Relaxed point defects in Sc2MgC (P3m1)

Each is one defect in a periodic cell, named by the atoms that it adds and removes. Nearby atoms may have rearranged, and its site needn't be the most stable one. Unless it was free, the lattice is the bulk crystal's, which may come from another functional.

O in place of one C atom (C26Mg27OSc54, net moment 3.7 μB), relaxed in r2SCAN:
108
Lattice="-9.9843 0 0 4.9921 -8.6466 0 -14.9764 8.6466 24.2713" pbc="T T T"
Sc -6.656 -5.764 0.032
Sc 0 -5.764 0.032
Sc -8.32 -2.883 0.032
Sc -4.989 -2.881 0.03
Sc -1.667 -2.881 0.03
Sc -3.328 -0.003 0.03
O -3.328 -7.686 1.506
C -0.04 -7.682 1.484
C 3.368 -7.682 1.484
C -4.976 -4.84 1.484
C -1.68 -4.84 1.484
C 1.664 -4.804 1.482
C -6.68 -1.889 1.484
C -3.328 -1.921 1.488
C 0.023 -1.889 1.484
Sc -4.993 -6.725 2.532
Sc -1.663 -6.725 2.532
Sc 1.664 -6.72 2.542
Sc -6.66 -3.845 2.542
Sc 0.004 -3.845 2.542
Sc -8.32 -0.962 2.532
Sc -3.328 -3.843 2.557
Sc -4.992 -0.961 2.557
Sc -1.664 -0.961 2.557
Mg -3.328 -5.79 5.445
Mg -9.962 0.013 5.445
Mg -6.678 0.013 5.445
Mg -6.655 -5.765 5.465
Mg -0.001 -5.765 5.465
Mg -8.32 -2.881 5.465
Mg -4.991 -2.881 5.481
Mg -1.666 -2.881 5.481
Mg -3.328 -0.002 5.481
Sc -8.32 -4.804 8.08
Sc -4.99 -4.805 8.075
Sc -1.666 -4.805 8.075
Sc -9.984 -1.919 8.075
Sc -6.656 -1.919 8.075
Sc -3.328 -1.921 8.095
Sc -11.646 0.96 8.075
Sc -8.32 0.961 8.106
Sc -4.994 0.96 8.075
Mg -9.987 -3.841 10.687
Mg -6.653 -3.841 10.687
Mg -3.328 -3.848 10.691
Mg -11.644 -0.958 10.691
Mg -8.32 -0.97 10.69
Mg -4.996 -0.958 10.691
Mg -13.312 1.918 10.687
Mg -9.992 1.926 10.69
Mg -6.648 1.926 10.69
Sc -11.648 -2.882 13.486
Sc -8.32 -2.883 13.486
Sc -4.993 -2.882 13.486
Sc -13.312 0 13.486
Sc -9.985 -0.001 13.486
Sc -6.655 -0.001 13.486
Sc -14.976 2.882 13.486
Sc -11.649 2.882 13.486
Sc -8.32 2.883 13.486
C -13.312 -1.921 14.707
C -9.984 -1.922 14.708
C -6.656 -1.922 14.708
C -14.976 0.961 14.708
C -11.648 0.961 14.708
C -8.32 0.961 14.705
C -16.64 3.843 14.708
C -13.312 3.843 14.708
C -9.984 3.843 14.708
Sc -14.976 -0.961 15.928
Sc -11.648 -0.961 15.928
Sc -8.32 -0.961 15.927
Sc -16.641 1.921 15.927
Sc -13.312 1.921 15.928
Sc -9.984 1.921 15.927
Sc -18.305 4.804 15.928
Sc -14.977 4.804 15.928
Sc -11.648 4.804 15.928
Mg -16.641 0 18.774
Mg -13.312 -0.003 18.773
Mg -9.984 0 18.774
Mg -18.305 2.882 18.774
Mg -14.978 2.881 18.772
Mg -11.647 2.881 18.772
Mg -19.966 5.766 18.773
Mg -16.643 5.766 18.773
Mg -13.312 5.766 18.772
Sc -18.305 0.961 21.808
Sc -14.977 0.966 21.801
Sc -11.648 0.966 21.801
Sc -19.973 3.84 21.801
Sc -16.636 3.84 21.801
Sc -13.312 3.843 21.802
Sc -21.637 6.723 21.801
Sc -18.305 6.725 21.803
Sc -14.972 6.723 21.801
C -19.957 1.915 22.887
C -16.652 1.915 22.887
C -13.312 1.917 22.856
C -21.628 4.806 22.856
C -18.305 4.798 22.869
C -14.981 4.806 22.856
C -23.297 7.699 22.887
C -19.974 7.689 22.869
C -16.635 7.689 22.869
Sc -18.305 2.93 24.268
Sc -21.591 8.623 24.268
Sc -15.018 8.623 24.268
